Relaxed structures from a DFT study of these cases:
- interstitial P in NbSi2 (P6222)
- off-center P on Nb's site in NbSi2 (P6222)
- P on Si's site in NbSi2 (P6222)

They can include metastable forms and reference structures, such as a clean host or a free molecule. Learned potentials proposed many of the starting structures, and made any amorphous part.

A periodic cell (Nb81PSi162), relaxed in r2SCAN:
244
Lattice="14.3803 0 0 -7.1902 12.4537 0 0 0 19.755" pbc="T T T"
P 0 0 0
Si 5.941 0.658 1.098
Si 10.731 0.658 1.103
Nb -1.18 2.089 1.115
Nb 3.631 2.102 1.103
Nb 8.384 2.071 1.102
Si 6.056 3.489 1.1
Si 10.845 3.494 1.107
Si 1.269 3.595 1.073
Si -1.256 4.834 1.121
Si 3.554 4.829 1.1
Si 8.333 4.801 1.102
Nb -3.595 6.227 1.101
Nb 1.202 6.242 1.098
Nb 5.988 6.212 1.098
Si 3.636 7.625 1.1
Si 8.446 7.619 1.121
Si -1.142 7.653 1.102
Si 5.921 8.858 1.073
Si -3.655 8.959 1.107
Si 1.135 8.965 1.1
Nb -1.194 10.383 1.102
Nb 3.559 10.352 1.103
Nb 8.37 10.364 1.115
Si -3.541 11.796 1.103
Si 1.249 11.796 1.098
Si 1.319 1.142 1.403
Si 5.871 11.312 1.403
Nb 7.19 0 3.293
Nb 11.971 0.018 3.331
Si 4.8 1.31 3.3
Si 9.581 1.321 3.296
Si 7.192 2.832 3.297
Si 11.98 2.849 3.299
Si 2.416 2.872 3.33
Nb -0.001 4.157 3.301
Nb 4.793 4.153 3.298
Nb 9.589 4.15 3.297
Si -2.401 5.474 3.303
Si 2.394 5.483 3.298
Si 7.192 5.464 3.296
Si -0.002 6.99 3.296
Si 4.796 6.971 3.298
Si 9.591 6.979 3.303
Nb -2.399 8.304 3.297
Nb 2.397 8.301 3.298
Nb 7.191 8.297 3.301
Si -4.79 9.604 3.299
Si -0.001 9.622 3.297
Si 4.774 9.582 3.33
Si -2.391 11.133 3.296
Si 2.39 11.144 3.3
Nb -4.781 12.436 3.331
Si -0.069 1.33 3.377
Si 7.259 11.124 3.377
Si 13.227 0.644 5.536
Si 3.666 0.664 5.502
Si 8.444 0.66 5.491
Nb 1.2 2.078 5.498
Nb 5.995 2.076 5.492
Nb 10.786 2.074 5.491
Si -1.258 3.496 5.498
Si 3.552 3.497 5.506
Si 8.332 3.493 5.49
Si 1.257 4.813 5.494
Si 6.051 4.81 5.491
Si 10.842 4.81 5.494
Nb -1.196 6.225 5.489
Nb 3.595 6.227 5.492
Nb 8.386 6.228 5.489
Si -3.652 7.644 5.494
Si 1.139 7.644 5.491
Si 5.933 7.641 5.494
Si -1.142 8.96 5.49
Si 3.638 8.957 5.506
Si 8.448 8.958 5.498
Nb -3.596 10.379 5.491
Nb 1.195 10.378 5.492
Nb 5.99 10.375 5.498
Si -6.037 11.81 5.536
Si -1.253 11.794 5.491
Si 3.525 11.79 5.502
Si 1.142 0.667 7.698
Si 5.935 0.658 7.685
Si 10.726 0.66 7.687
Nb -1.199 2.078 7.691
Nb 3.597 2.077 7.689
Nb 8.389 2.076 7.684
Si 1.256 3.496 7.687
Si 6.051 3.493 7.686
Si 10.842 3.493 7.684
Si -1.256 4.813 7.686
Si 3.537 4.813 7.689
Si 8.331 4.81 7.684
Nb -3.595 6.227 7.684
Nb 1.198 6.228 7.685
Nb 5.992 6.226 7.685
Si -1.141 7.644 7.684
Si 3.653 7.641 7.689
Si 8.446 7.641 7.686
Si -3.652 8.961 7.684
Si 1.139 8.961 7.686
Si 5.934 8.958 7.687
Nb -5.991 10.376 7.691
Nb -1.199 10.378 7.684
Nb 3.594 10.377 7.689
Si -3.536 11.794 7.687
Si 1.255 11.795 7.685
Si 6.048 11.786 7.698
Nb 2.399 0 9.877
Nb 7.19 0 9.877
Nb 11.981 0 9.877
Si 0 1.319 9.877
Si 4.796 1.317 9.878
Si 9.584 1.317 9.877
Si 2.398 2.838 9.878
Si 7.19 2.833 9.877
Si 11.983 2.838 9.877
Nb 0 4.154 9.877
Nb 4.794 4.151 9.878
Nb 9.586 4.151 9.877
Si -2.396 5.47 9.876
Si 2.396 5.47 9.879
Si 7.19 5.467 9.877
Si 0 6.987 9.877
Si 4.794 6.984 9.879
Si 9.587 6.984 9.876
Nb -2.396 8.303 9.877
Nb 2.396 8.303 9.878
Nb 7.19 8.3 9.877
Si -4.792 9.616 9.877
Si 0 9.621 9.877
Si 4.792 9.616 9.878
Si -2.394 11.137 9.877
Si 2.394 11.137 9.878
Si 7.19 11.135 9.877
Si 3.654 0.66 12.068
Si 8.445 0.658 12.07
Si 13.238 0.667 12.057
Nb 1.199 2.078 12.064
Nb 5.991 2.076 12.071
Nb 10.784 2.077 12.066
Si -1.256 3.496 12.068
Si 3.538 3.493 12.071
Si 8.329 3.493 12.069
Si 1.256 4.813 12.069
Si 6.049 4.81 12.071
Si 10.843 4.813 12.066
Nb -1.198 6.228 12.07
Nb 3.595 6.227 12.071
Nb 8.388 6.226 12.07
Si -3.653 7.641 12.066
Si 1.141 7.644 12.071
Si 5.934 7.641 12.069
Si -1.139 8.961 12.069
Si 3.652 8.961 12.071
Si 8.446 8.958 12.068
Nb -3.594 10.377 12.066
Nb 1.199 10.378 12.071
Nb 5.991 10.376 12.064
Si -6.048 11.786 12.057
Si -1.255 11.795 12.07
Si 3.536 11.794 12.068
Si 1.153 0.644 14.219
Si 10.829 3.497 14.249
Si -3.638 8.957 14.249
Si 6.037 11.81 14.219
Si 5.937 0.66 14.264
Si 10.715 0.664 14.253
Nb -1.2 2.078 14.257
Nb 3.595 2.074 14.264
Nb 8.385 2.076 14.263
Si 1.258 3.496 14.257
Si 6.048 3.493 14.265
Si -1.257 4.813 14.261
Si 3.538 4.81 14.261
Si 8.329 4.81 14.264
Nb -3.595 6.227 14.263
Nb 1.196 6.225 14.266
Nb 5.994 6.228 14.266
Si -1.139 7.644 14.264
Si 3.652 7.644 14.261
Si 8.447 7.641 14.261
Si 1.142 8.96 14.265
Si 5.932 8.958 14.257
Nb -5.99 10.375 14.257
Nb -1.195 10.378 14.263
Nb 3.596 10.379 14.264
Si -3.525 11.79 14.253
Si 1.253 11.794 14.264
Nb 2.409 0.018 16.424
Si 0.069 1.33 16.378
Si 11.964 2.872 16.425
Si -4.774 9.582 16.425
Si 7.121 11.124 16.378
Nb 4.781 12.436 16.424
Nb 7.19 0 16.462
Si 4.799 1.321 16.459
Si 9.58 1.31 16.455
Si 2.4 2.849 16.456
Si 7.189 2.832 16.458
Nb 0.001 4.157 16.454
Nb 4.791 4.15 16.458
Nb 9.587 4.153 16.457
Si -2.394 5.483 16.457
Si 2.401 5.474 16.452
Si 7.188 5.464 16.459
Si 0.002 6.99 16.459
Si 4.789 6.979 16.452
Si 9.584 6.971 16.457
Nb -2.397 8.301 16.457
Nb 2.399 8.304 16.458
Nb 7.19 8.297 16.454
Si 0.001 9.622 16.458
Si 4.79 9.604 16.456
Si -2.39 11.144 16.455
Si 2.391 11.133 16.459
Si 13.062 1.142 18.352
Si -5.871 11.312 18.352
Nb 1.18 2.089 18.64
Si 3.535 3.494 18.648
Si 1.256 4.834 18.634
Si 5.934 7.619 18.634
Si 3.655 8.959 18.648
Nb 6.01 10.364 18.64
Si 3.649 0.658 18.652
Si 8.439 0.658 18.657
Nb 5.996 2.071 18.653
Nb 10.75 2.102 18.652
Si 8.325 3.489 18.655
Si -1.269 3.595 18.682
Si 6.048 4.801 18.653
Si 10.826 4.829 18.655
Nb -1.202 6.242 18.657
Nb 3.595 6.227 18.654
Nb 8.392 6.212 18.657
Si -3.636 7.625 18.655
Si 1.142 7.653 18.653
Si 8.459 8.858 18.682
Si -1.135 8.965 18.655
Nb -3.559 10.352 18.652
Nb 1.194 10.383 18.653
Si -1.249 11.796 18.657
Si 3.541 11.796 18.652

A periodic cell (Nb80PSi162), relaxed in r2SCAN:
243
Lattice="14.3803 0 0 -7.1902 12.4537 0 0 0 19.755" pbc="T T T"
Si 1.234 0.608 1.075
Si 5.952 0.662 1.097
Si 10.747 0.67 1.097
Nb 3.631 2.091 1.096
Nb 8.383 2.073 1.101
P -0.468 2.498 1.097
Si 6.07 3.496 1.1
Si 10.834 3.456 1.075
Si 1.526 3.648 1.097
Si 8.357 4.803 1.092
Si -1.254 4.916 1.12
Si 3.659 4.88 1.097
Nb 6.022 6.244 1.097
Nb 10.793 6.209 1.1
Nb 1.229 6.25 1.099
Si -1.129 7.647 1.094
Si 8.453 7.648 1.097
Si 3.666 7.661 1.095
Si -3.654 8.96 1.097
Si 1.153 8.975 1.098
Si 5.941 8.987 1.103
Nb -1.198 10.378 1.097
Nb 3.59 10.374 1.094
Nb 8.376 10.394 1.095
Si -3.529 11.804 1.101
Si 1.274 11.805 1.097
Si 6.013 11.806 1.12
Nb 0.022 4.103 3.24
Nb 2.388 0.011 3.299
Si -0.085 1.315 3.288
Si 4.804 1.314 3.298
Si 9.592 1.306 3.293
Si 12.013 2.703 3.269
Si 2.445 2.818 3.318
Si 7.199 2.826 3.299
Nb 9.604 4.129 3.287
Nb 4.813 4.154 3.301
Si -2.387 5.441 3.303
Si 2.419 5.467 3.291
Si 7.207 5.46 3.294
Si 0.002 6.988 3.29
Si 4.806 6.986 3.296
Si 9.593 6.976 3.297
Nb -2.394 8.298 3.288
Nb 2.401 8.299 3.292
Nb 7.197 8.295 3.295
Si -4.792 9.622 3.294
Si 0 9.619 3.293
Si 4.796 9.619 3.296
Si -2.399 11.139 3.295
Si 2.395 11.133 3.29
Si 7.186 11.113 3.303
Nb 0 12.445 3.294
Nb 4.787 12.439 3.328
Si 13.228 0.647 5.518
Si 3.652 0.657 5.491
Si 8.443 0.655 5.49
Nb 1.198 2.069 5.479
Nb 5.996 2.073 5.492
Nb 10.779 2.071 5.499
Si -1.259 3.486 5.469
Si 3.548 3.496 5.495
Si 8.341 3.488 5.489
Si 1.251 4.801 5.475
Si 6.06 4.809 5.493
Si 10.85 4.794 5.489
Nb -1.196 6.221 5.483
Nb 3.594 6.224 5.488
Nb 8.399 6.22 5.489
Si -3.644 7.64 5.485
Si 1.145 7.639 5.487
Si 5.939 7.64 5.49
Si -1.141 8.956 5.487
Si 3.653 8.957 5.491
Si 8.45 8.954 5.49
Nb -3.598 10.38 5.486
Nb 1.198 10.373 5.488
Nb 5.994 10.368 5.5
Si -6.057 11.798 5.491
Si -1.255 11.792 5.491
Si 3.533 11.789 5.499
Si 1.142 0.658 7.682
Si 5.933 0.656 7.685
Si 10.725 0.655 7.688
Nb -1.197 2.076 7.689
Nb 3.595 2.074 7.683
Nb 8.388 2.073 7.686
Si 1.256 3.488 7.676
Si 6.051 3.491 7.685
Si 10.847 3.49 7.688
Si -1.252 4.803 7.676
Si 3.535 4.809 7.685
Si 8.333 4.807 7.684
Nb -3.593 6.224 7.679
Nb 1.198 6.22 7.679
Nb 5.993 6.224 7.685
Si -1.14 7.639 7.681
Si 3.652 7.639 7.684
Si 8.447 7.638 7.684
Si -3.65 8.959 7.682
Si 1.14 8.957 7.683
Si 5.934 8.953 7.687
Nb -1.198 10.374 7.683
Nb 3.595 10.373 7.686
Nb 8.389 10.373 7.683
Si -3.538 11.793 7.684
Si 1.255 11.792 7.684
Si 6.05 11.792 7.689
Nb 2.397 -0.001 9.879
Si 0.002 1.316 9.878
Si 4.792 1.316 9.879
Si 9.586 1.316 9.878
Si 2.395 2.833 9.876
Si 7.19 2.833 9.878
Si 11.984 2.834 9.879
Nb 0.001 4.149 9.875
Nb 4.793 4.15 9.878
Nb 9.587 4.15 9.878
Si -2.394 5.468 9.874
Si 2.395 5.467 9.878
Si 7.191 5.467 9.878
Si 0.001 6.982 9.875
Si 4.793 6.984 9.878
Si 9.589 6.983 9.876
Nb -2.396 8.301 9.877
Nb 2.396 8.3 9.878
Nb 7.192 8.301 9.879
Si -4.792 9.618 9.878
Si 0 9.617 9.877
Si 4.794 9.618 9.879
Si -2.397 11.135 9.878
Si 2.395 11.135 9.878
Si 7.193 11.134 9.881
Nb -0.001 12.452 9.878
Nb 4.794 12.452 9.879
Si 3.651 0.661 12.075
Si 8.444 0.658 12.072
Si 13.239 0.659 12.071
Nb 1.197 2.078 12.075
Nb 5.99 2.076 12.072
Nb 10.784 2.077 12.071
Si -1.256 3.495 12.072
Si 3.536 3.492 12.072
Si 8.329 3.494 12.071
Si 1.254 4.809 12.074
Si 6.048 4.81 12.072
Si 10.843 4.813 12.069
Nb -1.199 6.228 12.071
Nb 3.594 6.227 12.072
Nb 8.388 6.229 12.071
Si -3.653 7.646 12.072
Si 1.139 7.643 12.071
Si 5.933 7.646 12.072
Si -1.142 8.962 12.072
Si 3.651 8.961 12.071
Si 8.446 8.964 12.074
Nb -3.596 10.379 12.073
Nb 1.197 10.378 12.072
Nb 5.991 10.379 12.072
Si -6.048 11.798 12.076
Si -1.258 11.796 12.073
Si 3.536 11.795 12.072
Si 1.136 0.665 14.274
Si 5.93 0.66 14.267
Si 10.723 0.658 14.262
Nb -1.197 2.077 14.261
Nb 3.589 2.078 14.271
Nb 8.384 2.078 14.264
Si 1.253 3.495 14.274
Si 6.045 3.495 14.266
Si 10.84 3.495 14.261
Si -1.256 4.811 14.268
Si 3.535 4.808 14.265
Si 8.324 4.814 14.263
Nb 1.197 6.228 14.267
Nb 5.99 6.229 14.265
Nb 10.781 6.23 14.267
Si -1.143 7.644 14.266
Si 3.652 7.646 14.265
Si 8.442 7.647 14.266
Si -3.653 8.964 14.268
Si 1.138 8.962 14.265
Si 5.932 8.965 14.266
Nb -5.993 10.381 14.271
Nb -1.202 10.38 14.267
Nb 3.592 10.379 14.264
Si -3.541 11.798 14.269
Si 1.253 11.796 14.266
Si 6.049 11.8 14.262
Si 11.967 2.83 16.432
Nb 2.393 0.005 16.467
Nb 7.185 0.002 16.462
Si -0.007 1.318 16.481
Si 4.791 1.323 16.463
Si 9.579 1.316 16.451
Si 2.386 2.834 16.475
Si 7.187 2.837 16.459
Nb -0.006 4.154 16.471
Nb 4.791 4.152 16.462
Nb 9.58 4.158 16.45
Si -2.398 5.461 16.459
Si 2.405 5.476 16.455
Si 7.189 5.475 16.46
Si -0.002 6.985 16.459
Si 4.798 6.995 16.457
Si 9.583 6.992 16.46
Nb -2.397 8.299 16.464
Nb 2.397 8.307 16.458
Nb 7.19 8.314 16.461
Si -4.792 9.63 16.465
Si -0.002 9.622 16.459
Si 4.794 9.631 16.461
Si -2.402 11.138 16.463
Si 2.392 11.136 16.46
Si 7.18 11.151 16.461
Nb 4.786 12.451 16.451
Nb 10.769 2.078 18.622
Si 10.82 4.818 18.647
Si 1.266 4.859 18.632
Nb 3.607 6.243 18.649
Si -6.068 11.817 18.647
Si 3.656 0.659 18.66
Si 8.442 0.659 18.66
Si 13.141 0.75 18.681
Nb 1.168 2.119 18.71
Nb 5.991 2.081 18.658
Si -1.3 3.421 18.662
Si 3.547 3.513 18.659
Si 8.332 3.495 18.654
Si 6.056 4.82 18.654
Nb -1.194 6.213 18.651
Nb 8.385 6.236 18.655
Si -3.651 7.644 18.656
Si 1.143 7.655 18.652
Si 5.935 7.662 18.656
Si -1.14 8.958 18.655
Si 3.65 8.972 18.651
Si 8.441 8.971 18.653
Nb -3.597 10.383 18.662
Nb 1.191 10.382 18.656
Nb 5.981 10.403 18.663
Si -1.256 11.795 18.657
Si 3.531 11.805 18.657

A periodic cell (Nb81PSi161), relaxed in r2SCAN:
243
Lattice="14.3803 0 0 -7.1902 12.4537 0 0 0 19.755" pbc="T T T"
Si 1.127 0.646 1.091
Si 5.937 0.66 1.094
Si 10.727 0.659 1.098
Nb -1.197 2.077 1.095
Nb 3.576 2.086 1.145
Nb 8.388 2.077 1.099
Si 1.236 3.507 1.064
Si 6.048 3.493 1.104
Si 10.841 3.492 1.097
Si -1.258 4.811 1.104
Si 3.542 4.824 1.088
Si 8.331 4.81 1.098
Nb -3.593 6.226 1.099
Nb 1.197 6.222 1.1
Nb 5.991 6.227 1.1
Si -1.142 7.644 1.097
Si 3.653 7.645 1.097
Si 8.445 7.643 1.098
Si -3.654 8.961 1.098
Si 1.14 8.961 1.098
Si 5.935 8.961 1.097
Nb -5.991 10.377 1.099
Nb -1.201 10.38 1.098
Nb 3.594 10.377 1.097
Si -3.541 11.794 1.103
Si 1.256 11.795 1.097
Si 6.045 11.791 1.097
Nb 2.397 0.03 3.292
Si -0.037 1.289 3.288
Si 4.831 1.289 3.297
Si 9.587 1.316 3.292
Si 7.188 2.836 3.294
Si 11.986 2.836 3.291
P 2.397 2.864 3.292
Nb 0.026 4.135 3.295
Nb 4.768 4.135 3.29
Nb 9.587 4.151 3.292
Si -2.394 5.467 3.294
Si 2.397 5.505 3.292
Si 7.188 5.467 3.291
Si -0.002 6.987 3.292
Si 4.795 6.987 3.293
Si 9.587 6.984 3.292
Nb -2.396 8.3 3.292
Nb 2.397 8.307 3.292
Nb 7.19 8.3 3.293
Si -4.793 9.616 3.292
Si -0.001 9.62 3.292
Si 4.794 9.62 3.293
Si -2.399 11.131 3.294
Si 2.397 11.132 3.292
Si 7.193 11.131 3.291
Nb 0.001 12.448 3.293
Nb 4.792 12.448 3.292
Nb 1.218 2.086 5.44
Si 3.666 0.646 5.494
Si 8.447 0.659 5.487
Si 13.237 0.66 5.491
Nb 5.991 2.077 5.49
Nb 10.786 2.077 5.486
Si -1.255 3.493 5.481
Si 3.557 3.507 5.521
Si 8.332 3.492 5.488
Si 1.251 4.824 5.497
Si 6.051 4.811 5.481
Si 10.843 4.81 5.487
Nb -1.197 6.227 5.485
Nb 3.597 6.222 5.485
Nb 8.387 6.226 5.486
Si -3.652 7.643 5.487
Si 1.141 7.645 5.488
Si 5.935 7.644 5.488
Si -1.142 8.961 5.488
Si 3.653 8.961 5.487
Si 8.447 8.961 5.487
Nb -3.596 10.377 5.486
Nb 1.199 10.377 5.488
Nb 5.994 10.38 5.487
Si -6.046 11.794 5.482
Si -1.252 11.791 5.488
Si 3.538 11.795 5.488
Si 1.145 0.667 7.669
Si 5.936 0.659 7.683
Si 10.729 0.66 7.681
Nb -1.197 2.078 7.679
Nb 3.597 2.074 7.682
Nb 8.389 2.076 7.682
Si 1.253 3.484 7.675
Si 6.05 3.494 7.684
Si 10.843 3.492 7.681
Si -1.256 4.809 7.68
Si 3.54 4.817 7.693
Si 8.332 4.811 7.682
Nb -3.594 6.227 7.682
Nb 1.2 6.225 7.683
Nb 5.993 6.227 7.682
Si -1.14 7.643 7.682
Si 3.655 7.644 7.682
Si 8.447 7.644 7.682
Si -3.652 8.96 7.682
Si 1.142 8.961 7.683
Si 5.935 8.962 7.682
Nb -5.99 10.381 7.68
Nb -1.197 10.378 7.683
Nb 3.596 10.378 7.682
Si -3.537 11.791 7.684
Si 1.257 11.795 7.683
Si 6.052 11.796 7.682
Nb 2.397 0.002 9.874
Nb 7.191 0 9.878
Nb 11.985 0 9.876
Si 0.001 1.318 9.875
Si 4.794 1.317 9.878
Si 9.588 1.317 9.878
Si 2.398 2.834 9.877
Si 7.191 2.833 9.879
Si 11.985 2.834 9.876
Nb 0.002 4.151 9.874
Nb 4.794 4.15 9.879
Nb 9.588 4.151 9.877
Si -2.396 5.468 9.877
Si 2.395 5.468 9.881
Si 7.19 5.468 9.877
Si 0 6.985 9.878
Si 4.795 6.985 9.878
Si 9.588 6.985 9.877
Nb -2.396 8.303 9.877
Nb 2.398 8.302 9.877
Nb 7.191 8.303 9.877
Si -4.793 9.62 9.876
Si 0.001 9.62 9.878
Si 4.794 9.62 9.877
Si -2.396 11.136 9.878
Si 2.398 11.136 9.877
Si 7.192 11.137 9.876
Si 3.652 0.659 12.072
Si 8.446 0.659 12.073
Si 13.24 0.659 12.071
Nb 1.199 2.075 12.071
Nb 5.992 2.076 12.073
Nb 10.786 2.076 12.072
Si -1.255 3.493 12.071
Si 3.538 3.492 12.073
Si 8.332 3.493 12.073
Si 1.255 4.809 12.073
Si 6.05 4.81 12.073
Si 10.843 4.81 12.072
Nb -1.198 6.227 12.072
Nb 3.595 6.227 12.072
Nb 8.389 6.227 12.072
Si -3.652 7.644 12.072
Si 1.141 7.644 12.073
Si 5.935 7.644 12.072
Si -1.141 8.962 12.073
Si 3.653 8.961 12.072
Si 8.446 8.962 12.072
Nb -3.595 10.379 12.072
Nb 1.199 10.378 12.073
Nb 5.992 10.378 12.071
Si -6.048 11.796 12.071
Si -1.256 11.796 12.074
Si 3.539 11.795 12.072
Si 1.141 0.659 14.268
Si 5.933 0.659 14.269
Si 10.727 0.659 14.267
Nb -1.199 2.076 14.267
Nb 3.595 2.075 14.269
Nb 8.388 2.076 14.268
Si 1.256 3.492 14.267
Si 6.048 3.493 14.269
Si 10.842 3.493 14.267
Si -1.256 4.81 14.267
Si 3.539 4.809 14.267
Si 8.331 4.81 14.268
Nb -3.595 6.227 14.268
Nb 1.198 6.227 14.268
Nb 5.992 6.227 14.268
Si -1.142 7.644 14.267
Si 3.652 7.644 14.267
Si 8.446 7.644 14.268
Si -3.653 8.962 14.268
Si 1.14 8.961 14.268
Si 5.934 8.962 14.267
Nb -5.992 10.379 14.268
Nb -1.199 10.378 14.269
Nb 3.595 10.378 14.267
Si -3.539 11.796 14.269
Si 1.255 11.795 14.268
Si 6.049 11.796 14.266
Nb 2.397 0.002 16.466
Nb 7.189 0 16.464
Nb 11.983 0 16.462
Si -0.001 1.317 16.462
Si 4.792 1.318 16.465
Si 9.586 1.317 16.462
Si 2.396 2.834 16.463
Si 7.189 2.834 16.464
Si 11.982 2.833 16.461
Nb -0.001 4.15 16.461
Nb 4.792 4.151 16.466
Nb 9.586 4.151 16.463
Si -2.397 5.468 16.463
Si 2.398 5.468 16.459
Si 7.189 5.468 16.463
Si -0.001 6.985 16.462
Si 4.793 6.985 16.462
Si 9.586 6.985 16.463
Nb -2.397 8.303 16.463
Nb 2.396 8.302 16.463
Nb 7.19 8.303 16.463
Si -4.794 9.62 16.464
Si -0.001 9.62 16.463
Si 4.793 9.62 16.462
Si -2.399 11.137 16.464
Si 2.396 11.136 16.463
Si 7.189 11.136 16.462
Si 1.253 4.817 18.647
Si 3.649 0.667 18.671
Si 8.445 0.66 18.658
Si 13.237 0.659 18.656
Nb 1.197 2.074 18.658
Nb 5.99 2.078 18.661
Nb 10.785 2.076 18.658
Si -1.257 3.494 18.656
Si 3.54 3.484 18.665
Si 8.33 3.492 18.659
Si 6.049 4.809 18.66
Si 10.842 4.811 18.658
Nb -1.2 6.227 18.658
Nb 3.594 6.225 18.657
Nb 8.388 6.227 18.658
Si -3.654 7.644 18.658
Si 1.139 7.644 18.658
Si 5.934 7.643 18.658
Si -1.142 8.962 18.658
Si 3.652 8.961 18.657
Si 8.446 8.96 18.658
Nb -3.596 10.381 18.66
Nb 1.198 10.378 18.658
Nb 5.99 10.378 18.657
Si -6.05 11.791 18.656
Si -1.258 11.796 18.658
Si 3.537 11.795 18.657
